Relaxed surfaces of KRbSn2O3 (R-3m)

Miller indices refer to the conventional cell with roughly a = 6.0 Å, c = 14.9 Å. A slab's termination, or an adsorbate's site, needn't be the most stable one. Unless it was free, the lattice is the bulk crystal's, which may come from another functional.

A (0001) slab (6 K, 18 O, 6 Rb and 12 Sn atoms), relaxed in r2SCAN with the first 16 atoms held:
42
Lattice="6.0401 0 0 0 10.4618 0 0 0 30.7922" pbc="T T F"
Rb 0 3.487 12.914
Rb 3.02 8.718 12.914
Sn 3.02 1.744 14.334
Sn 0 6.975 14.334
K 0 0 15.396
O 3.02 0 15.396
O 1.51 2.615 15.396
O 4.53 2.615 15.396
O 0 5.231 15.396
K 3.02 5.231 15.396
O 1.51 7.846 15.396
O 4.53 7.846 15.396
Sn 0 3.487 16.458
Sn 3.02 8.718 16.458
Rb 3.02 1.744 17.878
Rb 0 6.975 17.878
Rb 0 0.017 8.016
Sn 0 3.547 9.343
Sn 3.02 8.627 9.322
O 0 1.701 10.287
O 1.492 9.609 10.277
O 4.548 9.609 10.277
K 3.02 1.836 10.46
O 1.473 4.32 10.52
O 4.567 4.32 10.52
K 0 6.891 10.495
O 3.02 7.039 10.568
Sn 0 10.453 11.403
Sn 3.02 5.216 11.485
Sn 3.02 5.246 19.307
Sn 0 0.009 19.389
O 3.02 3.422 20.224
K 0 3.57 20.298
O 1.473 6.142 20.272
O 4.567 6.142 20.272
K 3.02 8.626 20.332
O 1.492 0.853 20.515
O 4.548 0.853 20.515
O 0 8.761 20.506
Sn 0 6.915 21.449
Sn 3.02 1.835 21.47
Rb 0 10.445 22.776

A (0001) slab (3 K, 9 O, 3 Rb and 6 Sn atoms), relaxed in r2SCAN with the first 7 atoms held:
21
Lattice="6.0401 0 0 -3.0201 5.2309 0 0 0 29.372" pbc="T T F"
Rb 0 3.487 12.914
Sn 3.02 1.744 14.334
K 0 0 15.396
O 3.02 0 15.396
O -1.51 2.615 15.396
O 1.51 2.615 15.396
Sn 0 3.487 16.458
Rb 0 0 7.952
Sn 0 3.487 9.281
O 0 1.722 10.304
O -1.529 4.37 10.304
O 1.529 4.37 10.304
K 3.02 1.744 10.541
Sn 0 0 11.43
Rb 3.02 1.744 17.962
Sn 0 0 19.376
O 1.547 0.893 20.29
O 4.493 0.893 20.29
O 3.02 3.444 20.29
K 0 3.487 20.561
Sn 3.02 1.744 21.429

A (10-17) slab (12 K, 36 O, 12 Rb and 24 Sn atoms), relaxed in r2SCAN with the first 34 atoms held:
84
Lattice="12.0803 0 0 -3.0201 13.1763 0 0 0 27.7242" pbc="T T F"
Rb 3.02 0.68 11.891
Rb 9.06 0.68 11.891
O -1.51 7.268 11.891
O 1.51 7.268 11.891
O 4.53 7.268 11.891
O 7.55 7.268 11.891
Sn 3.02 11.706 12.55
Sn 9.06 11.706 12.55
K 0 9.691 12.877
O 3.02 9.691 12.877
K 6.04 9.691 12.877
O 9.06 9.691 12.877
Sn 3.02 7.676 13.204
Sn 9.06 7.676 13.204
Rb 0 5.526 13.862
Rb 6.04 5.526 13.862
O -1.51 12.114 13.862
O 1.51 12.114 13.862
O 4.53 12.114 13.862
O 7.55 12.114 13.862
Sn 3.02 3.375 14.521
Sn 9.06 3.375 14.521
K 0 1.36 14.847
O 3.02 1.36 14.847
K 6.04 1.36 14.847
O 9.06 1.36 14.847
Sn 0 12.521 15.174
Sn 6.04 12.521 15.174
O 1.51 3.783 15.833
O 4.53 3.783 15.833
O 7.55 3.783 15.833
O 10.57 3.783 15.833
Rb 3.02 10.371 15.833
Rb 9.06 10.371 15.833
Rb 6.116 4.19 7.989
Sn 6.308 11.314 8.479
Sn 3.02 2.119 8.586
Sn 9.204 2.146 8.598
Sn 0.261 11.37 8.663
O 9.33 0.113 8.89
O 3.53 0.163 9.008
K 0.097 0.121 9.107
O 4.546 10.912 9.089
K 3.292 13.16 9.052
O -1.529 11.146 9.298
O 7.465 2.391 9.722
O 4.473 2.884 9.819
Rb 3.043 8.928 9.875
Rb 9.158 8.989 9.898
O 1.539 2.275 10.001
O 10.447 2.507 10.161
Sn 0.008 6.791 10.582
Sn 6.06 6.856 10.588
O 6.291 4.859 10.904
K 2.924 4.82 11
K 9.132 4.814 11.038
Sn 6.038 2.854 11.133
O 0.092 4.833 11.103
Sn 0.033 2.815 11.282
Sn 6.067 8.238 16.443
O 6.139 6.22 16.618
Sn 0.002 8.194 16.569
K 3.087 6.232 16.688
K 8.968 6.238 16.729
O 0.218 6.187 16.846
Sn 0.015 4.185 17.138
Sn 6.05 4.263 17.143
O 4.395 8.53 17.558
O 7.566 8.782 17.729
Rb 9.071 2.062 17.842
Rb 3.096 2.117 17.859
O -1.57 8.234 17.871
O 1.419 8.663 17.982
K 6.126 10.938 18.643
O 7.453 13.136 18.587
O 4.505 0.096 18.698
O 9.505 10.929 18.709
K 0.216 11.046 18.667
O 3.293 10.924 18.839
Sn 3.151 8.894 19.12
Sn 9.053 8.959 19.128
Sn -2.802 12.896 19.097
Sn 3.247 12.884 19.319
Rb 0.048 6.883 19.722

A (01-15) slab (8 K, 24 O, 8 Rb and 16 Sn atoms), relaxed in r2SCAN with the first 24 atoms held:
56
Lattice="6.0401 0 0 0 20.0648 0 0 0 26.2531" pbc="T T F"
Sn 0 1.931 11.341
Sn 3.02 11.963 11.341
O 1.51 3.214 11.832
O 4.53 3.214 11.832
Rb 3.02 8.23 11.832
O 1.51 13.246 11.832
O 4.53 13.246 11.832
Rb 0 18.262 11.832
Sn 3.02 4.497 12.324
Sn 0 14.529 12.324
O 0 0.941 13.127
K 3.02 0.941 13.127
K 0 10.973 13.127
O 3.02 10.973 13.127
Sn 0 7.417 13.929
Sn 3.02 17.45 13.929
Rb 0 3.684 14.421
O 1.51 8.701 14.421
O 4.53 8.701 14.421
Rb 3.02 13.717 14.421
O 1.51 18.733 14.421
O 4.53 18.733 14.421
Sn 3.02 9.984 14.912
Sn 0 20.016 14.912
K 0 19.807 7.986
O 3.02 0.243 8.207
Sn 0 16.545 8.744
Sn 3.02 6.483 8.767
Sn 0 8.846 8.853
Rb 3.02 2.673 9.198
Rb 0 12.928 9.292
O 1.465 17.806 9.366
O 4.575 17.806 9.366
O 1.454 7.656 9.453
O 4.586 7.656 9.453
Sn 3.02 19.119 9.766
O 3.02 5.447 10.518
O 0 15.415 10.494
K 3.02 15.757 10.534
K 0 5.53 10.657
K 3.02 6.384 15.596
O 0 6.467 15.735
K 0 16.222 15.719
O 3.02 16.564 15.759
Sn 0 12.861 16.487
O 1.566 4.258 16.8
O 4.474 4.258 16.8
O 1.555 14.173 16.887
O 4.485 14.173 16.887
Rb 3.02 19.051 16.961
Rb 0 9.242 17.055
Sn 3.02 3.068 17.4
Sn 0 5.431 17.486
Sn 3.02 15.434 17.509
O 0 11.671 18.047
K 3.02 12.172 18.267
